Relaxed crystal structures

LiFeP2O7 (P21/m), relaxed in r2SCAN+U:
{"group": "P2_1/m", "cell": {"a": 5.607, "b": 6.443, "c": 6.332, "beta": 110.09}, "sites": [["Li", "2e", -0.1263, 0.25, 0.5794], ["Fe", "2e", 0.455, 0.25, -0.0185], ["P", "2a", 0, 0, 0], ["P", "2e", 0.2877, 0.25, 0.4005], ["O", "4f", 0.2867, -0.0347, 0.9983], ["O", "4f", 0.121, 0.0548, 0.2941], ["O", "2e", 1.033, 0.25, 0.9271], ["O", "2e", 0.5294, 0.25, 0.3432], ["O", "2e", 0.3124, 0.25, 0.6436]]}

LiFeP2O7 (P-1), relaxed in r2SCAN+U:
{"group": "P-1", "cell": {"a": 4.718, "b": 5.239, "c": 10.088, "alpha": 93.57, "beta": 90.67, "gamma": 96.31}, "sites": [["Li", "2i", 0.1304, 0.1119, 0.3814], ["Fe", "2i", 0.0485, 0.2518, 0.091], ["P", "2i", 0.4467, 0.8163, 0.1381], ["P", "2i", 0.7502, 0.5653, 0.3489], ["O", "2i", 0.7339, 0.8987, 0.0791], ["O", "2i", 0.3058, 0.0386, 0.2027], ["O", "2i", 0.2448, 0.6351, 0.046], ["O", "2i", 0.5025, 0.6294, 0.2549], ["O", "2i", 0.9012, 0.8009, 0.4173], ["O", "2i", 0.9136, 0.3634, 0.2852], ["O", "2i", 0.566, 0.4027, 0.4572]]}

LiFeP2O7 (P-1), relaxed in r2SCAN:
{"group": "P-1", "cell": {"a": 5.004, "b": 4.771, "c": 10.845, "alpha": 85.16, "beta": 98.1, "gamma": 100.38}, "sites": [["Li", "2i", 0.2393, -0.0009, 0.4634], ["Fe", "2i", -0.0575, 0.2717, 0.1213], ["P", "2i", 0.3899, 0.837, 0.1542], ["P", "2i", 0.6972, 0.5245, 0.3543], ["O", "2i", 0.6666, 0.9339, 0.1088], ["O", "2i", 0.2436, 0.0779, 0.1744], ["O", "2i", 0.2022, 0.6311, 0.0611], ["O", "2i", 0.4291, 0.6563, 0.2807], ["O", "2i", 0.8795, 0.7662, 0.4189], ["O", "2i", 0.8337, 0.4371, 0.2466], ["O", "2i", 0.5731, 0.2679, 0.4279]]}

LiFeP2O7 (P-1), relaxed in r2SCAN+U:
{"group": "P-1", "cell": {"a": 4.672, "b": 5.551, "c": 10.004, "alpha": 97.54, "beta": 89.52, "gamma": 100.15}, "sites": [["Li", "2i", 0.0714, 0.1095, 0.3794], ["Fe", "2i", 0.0661, 0.2694, 0.0865], ["P", "2i", 0.4409, 0.8479, 0.1399], ["P", "2i", 0.2484, 0.6162, 0.3676], ["O", "2i", 0.7401, 0.9221, 0.0831], ["O", "2i", 0.2968, 0.0628, 0.1963], ["O", "2i", 0.2445, 0.6462, 0.046], ["O", "2i", 0.501, 0.7137, 0.27], ["O", "2i", 0.1669, 0.827, 0.4575], ["O", "2i", 1.0179, 0.427, 0.2913], ["O", "2i", 0.396, 0.4327, 0.448]]}

LiFeP2O7 (P1), relaxed in r2SCAN+U:
{"group": "P1", "cell": {"a": 4.725, "b": 5.286, "c": 10.54, "alpha": 79.32, "beta": 101.61, "gamma": 96.6}, "sites": [["Li", "1a", 0.289, 0.964, 0.38], ["Li", "1a", 0.135, 0.6473, 0.6153], ["Fe", "1a", 0.0458, 0.2202, 0.0944], ["Fe", "1a", 0.974, 0.7829, 0.9228], ["P", "1a", 0.515, 0.7738, 0.1533], ["P", "1a", 0.9114, 0.4267, 0.3567], ["P", "1a", 0.3977, 0.3818, 0.866], ["P", "1a", 0.549, 0.1111, 0.6588], ["O", "1a", 0.7655, 0.8744, 0.0819], ["O", "1a", 0.4046, 0.9741, 0.212], ["O", "1a", 0.2718, 0.6155, 0.0759], ["O", "1a", 0.6335, 0.5542, 0.276], ["O", "1a", 0.1144, 0.6143, 0.4256], ["O", "1a", 0.0212, 0.2537, 0.2826], ["O", "1a", 0.7771, 0.2108, 0.4645], ["O", "1a", 0.707, 0.4236, 0.938], ["O", "1a", 0.2335, 0.619, 0.8119], ["O", "1a", 0.2257, 0.1606, 0.9393], ["O", "1a", 0.4093, 0.2967, 0.7245], ["O", "1a", 0.7664, 0.9539, 0.7519], ["O", "1a", 0.7191, 0.3428, 0.5674], ["O", "1a", 0.3247, 0.9788, 0.568]]}

LiFeP2O7 (Aem2), relaxed in r2SCAN+U:
{"group": "Aem2", "cell": {"a": 6.102, "b": 19.944, "c": 4.853}, "sites": [["Li", "4a", 0, 0, 0.096], ["Fe", "4c", 0.1588, 0.25, -0.0165], ["P", "8d", 0.3558, 0.0978, 0.8902], ["O", "4c", 0.117, 0.25, 0.3483], ["O", "8d", 0.3299, 0.1718, 0.8733], ["O", "8d", 0.4522, 0.0761, 0.1837], ["O", "8d", 0.1634, 0.0537, 0.8445]]}

LiFeP2O7 (P-1), relaxed in r2SCAN+U:
{"group": "P-1", "cell": {"a": 5.611, "b": 6.514, "c": 6.606, "alpha": 61.81, "beta": 76, "gamma": 89.52}, "sites": [["Li", "2i", 0.367, 0.157, 0.5657], ["Fe", "2i", 0.4587, 0.2561, 0.9899], ["P", "1a", 0, 0, 0], ["P", "1c", 0, 0.5, 0], ["P", "2i", 0.1751, 0.7669, 0.4364], ["O", "2i", 0.073, 0.2401, 1.0235], ["O", "2i", 0.2977, 0.9888, 0.9385], ["O", "2i", 0.3046, 0.5623, 0.9459], ["O", "2i", 0.9657, 0.8228, 0.3056], ["O", "2i", 0.3112, -0.0039, 0.3861], ["O", "2i", 0.3612, 0.6307, 0.354], ["O", "2i", 0.0273, 0.6147, 0.6953]]}

LiFeP2O7 (C2), relaxed in r2SCAN+U:
{"group": "C2", "cell": {"a": 13.085, "b": 4.68, "c": 8.704, "beta": 93.01}, "sites": [["Li", "4c", 0.3303, 0.51, 0.2799], ["Fe", "4c", 0.3069, -0.0401, 0.0677], ["P", "4c", 0.4638, 0.8921, 0.7678], ["P", "4c", 0.3565, 0.3837, 0.6301], ["O", "4c", 0.2985, 0.3464, 0.0752], ["O", "4c", 0.4094, 0.8831, 0.9122], ["O", "4c", 0.4553, 0.198, 0.6892], ["O", "4c", 0.5756, 0.8188, 0.7766], ["O", "4c", 0.2754, 0.3406, 0.7435], ["O", "4c", 0.406, 0.6966, 0.6413], ["O", "4c", 0.3312, 0.3251, 0.4667]]}
